Relaxed surfaces of Al3BC3 (P63/mmc)

Miller indices refer to the conventional cell with roughly a = 3.4 Å, c = 15.9 Å. A slab's termination, or an adsorbate's site, needn't be the most stable one. Unless it was free, the lattice is the bulk crystal's, which may come from another functional.

A (10-10) slab (24 Al, 8 B and 24 C atoms), relaxed in r2SCAN with the first 22 atoms held:
56
Lattice="3.4105 0 0 0 15.7807 0 0 0 24.7498" pbc="T T F"
B 0 0 10.898
C 0 1.435 10.898
Al 0 3.945 10.898
C 0 6.455 10.898
B 0 7.89 10.898
C 0 9.326 10.898
Al 0 11.836 10.898
C 0 14.345 10.898
Al 1.705 1.929 11.883
C 1.705 3.945 11.883
Al 1.705 5.961 11.883
Al 0 9.819 12.867
C 0 11.836 12.867
Al 0 13.852 12.867
B 1.705 0 13.852
C 1.705 1.435 13.852
Al 1.705 3.945 13.852
C 1.705 6.455 13.852
B 1.705 7.89 13.852
C 1.705 9.326 13.852
Al 1.705 11.836 13.852
C 1.705 14.345 13.852
C 0 11.836 7.083
Al 0 9.9 7.199
Al 0 13.771 7.199
B 1.705 0.263 7.818
B 1.705 7.627 7.818
C 1.705 9.128 7.848
C 1.705 14.543 7.848
C 1.705 1.671 7.912
C 1.705 6.22 7.912
Al 1.705 11.836 7.982
Al 1.705 3.945 8.1
Al 0 1.942 8.904
Al 0 5.949 8.904
C 0 3.945 8.967
Al 1.705 9.781 9.895
C 1.705 11.836 9.926
Al 1.705 13.89 9.895
C 0 3.945 14.823
Al 0 1.891 14.854
Al 0 5.999 14.854
Al 1.705 9.832 15.845
C 1.705 11.836 15.783
Al 1.705 13.839 15.845
Al 0 11.836 16.65
Al 0 3.945 16.767
C 0 9.561 16.838
C 0 14.11 16.838
C 0 1.238 16.901
C 0 6.652 16.901
B 0 8.154 16.932
B 0 15.517 16.932
Al 1.705 2.01 17.55
Al 1.705 5.88 17.55
C 1.705 3.945 17.667

A (11-20) slab (42 Al, 14 B and 42 C atoms), relaxed in r2SCAN with the first 42 atoms held:
98
Lattice="5.9071 0 0 0 15.7807 0 0 0 24.1515" pbc="T T F"
B 0 0 10.37
C 0 1.435 10.37
Al 1.969 1.929 10.37
Al 0 3.945 10.37
C 1.969 3.945 10.37
Al 1.969 5.961 10.37
C 0 6.455 10.37
B 0 7.89 10.37
C 0 9.326 10.37
Al 3.938 9.819 10.37
Al 0 11.836 10.37
C 3.938 11.836 10.37
Al 3.938 13.852 10.37
C 0 14.345 10.37
B 2.954 0 12.076
C 2.954 1.435 12.076
Al 4.923 1.929 12.076
Al 2.954 3.945 12.076
C 4.923 3.945 12.076
Al 4.923 5.961 12.076
C 2.954 6.455 12.076
B 2.954 7.89 12.076
C 2.954 9.326 12.076
Al 0.985 9.819 12.076
C 0.985 11.836 12.076
Al 2.954 11.836 12.076
Al 0.985 13.852 12.076
C 2.954 14.345 12.076
B 0 0 13.781
C 0 1.435 13.781
Al 1.969 1.929 13.781
Al 0 3.945 13.781
C 1.969 3.945 13.781
Al 1.969 5.961 13.781
C 0 6.455 13.781
B 0 7.89 13.781
C 0 9.326 13.781
Al 3.938 9.819 13.781
Al 0 11.836 13.781
C 3.938 11.836 13.781
Al 3.938 13.852 13.781
C 0 14.345 13.781
B 0 0 6.823
B 0 7.89 6.823
C 0.044 1.455 6.934
C 0.044 6.436 6.934
C 5.863 9.345 6.934
C 5.863 14.326 6.934
Al 0.03 3.945 7.008
C 1.974 3.945 6.991
C 3.933 11.836 6.991
Al 5.877 11.836 7.008
Al 1.853 2.048 7.149
Al 1.853 5.843 7.149
Al 4.054 9.938 7.149
Al 4.054 13.733 7.149
B 2.954 0 8.634
Al 4.971 1.906 8.612
Al 4.971 5.985 8.612
B 2.954 7.89 8.634
Al 0.936 9.796 8.612
Al 0.936 13.875 8.612
C 2.995 1.433 8.652
Al 2.985 3.945 8.683
C 4.923 3.945 8.658
C 2.995 6.458 8.652
C 2.912 9.323 8.652
C 0.984 11.836 8.658
Al 2.922 11.836 8.683
C 2.912 14.348 8.652
B 2.954 0 15.518
C 2.995 1.433 15.5
Al 4.971 1.906 15.54
Al 2.985 3.945 15.469
C 4.923 3.945 15.493
Al 4.971 5.985 15.54
C 2.995 6.458 15.5
B 2.954 7.89 15.518
C 2.912 9.323 15.5
Al 0.936 9.796 15.54
C 0.984 11.836 15.493
Al 2.922 11.836 15.469
Al 0.936 13.875 15.54
C 2.912 14.348 15.5
Al 1.853 2.048 17.002
Al 1.853 5.843 17.002
Al 4.054 9.938 17.002
Al 4.054 13.733 17.002
Al 0.03 3.945 17.144
Al 5.877 11.836 17.144
C 0.044 1.455 17.218
C 1.974 3.945 17.161
C 0.044 6.436 17.218
C 5.863 9.345 17.218
C 3.933 11.836 17.161
C 5.863 14.326 17.218
B 0 0 17.328
B 0 7.89 17.328

A (10-10) slab (36 Al, 12 B and 36 C atoms), relaxed in r2SCAN with the first 28 atoms held:
84
Lattice="3.4105 0 0 0 15.7807 0 0 0 30.6569" pbc="T T F"
Al 0 9.819 12.867
C 0 11.836 12.867
Al 0 13.852 12.867
B 1.705 0 13.852
C 1.705 1.435 13.852
Al 1.705 3.945 13.852
C 1.705 6.455 13.852
B 1.705 7.89 13.852
C 1.705 9.326 13.852
Al 1.705 11.836 13.852
C 1.705 14.345 13.852
Al 0 1.929 14.836
C 0 3.945 14.836
Al 0 5.961 14.836
Al 1.705 9.819 15.821
C 1.705 11.836 15.821
Al 1.705 13.852 15.821
B 0 0 16.805
C 0 1.435 16.805
Al 0 3.945 16.805
C 0 6.455 16.805
B 0 7.89 16.805
C 0 9.326 16.805
Al 0 11.836 16.805
C 0 14.345 16.805
Al 1.705 1.929 17.79
C 1.705 3.945 17.79
Al 1.705 5.961 17.79
C 0 11.836 7.078
Al 0 9.9 7.186
Al 0 13.772 7.186
B 1.705 0.266 7.82
B 1.705 7.624 7.82
C 1.705 9.126 7.831
C 1.705 14.545 7.831
C 1.705 1.673 7.931
C 1.705 6.217 7.931
Al 1.705 11.836 7.979
Al 1.705 3.945 8.129
Al 0 1.944 8.925
Al 0 5.946 8.925
C 0 3.945 9
Al 1.705 9.783 9.876
C 1.705 11.836 9.924
Al 1.705 13.889 9.876
B 0 0.01 10.891
C 0 1.437 10.922
Al 0 3.945 10.938
C 0 6.453 10.922
B 0 7.88 10.891
C 0 9.323 10.865
Al 0 11.836 10.902
C 0 14.348 10.865
Al 1.705 1.925 11.887
C 1.705 3.945 11.9
Al 1.705 5.965 11.887
Al 0 9.816 18.77
C 0 11.836 18.757
Al 0 13.856 18.77
C 1.705 9.328 19.735
Al 1.705 11.836 19.719
C 1.705 14.343 19.735
C 1.705 1.433 19.791
Al 1.705 3.945 19.755
C 1.705 6.458 19.791
B 1.705 7.901 19.766
B 1.705 15.77 19.766
C 0 3.945 20.733
Al 0 1.892 20.781
Al 0 5.998 20.781
Al 1.705 9.835 21.732
C 1.705 11.836 21.657
Al 1.705 13.837 21.732
Al 0 11.836 22.528
Al 0 3.945 22.678
C 0 9.563 22.725
C 0 14.108 22.725
C 0 1.235 22.826
C 0 6.655 22.826
B 0 8.157 22.837
B 0 15.515 22.837
Al 1.705 2.009 23.47
Al 1.705 5.881 23.47
C 1.705 3.945 23.579
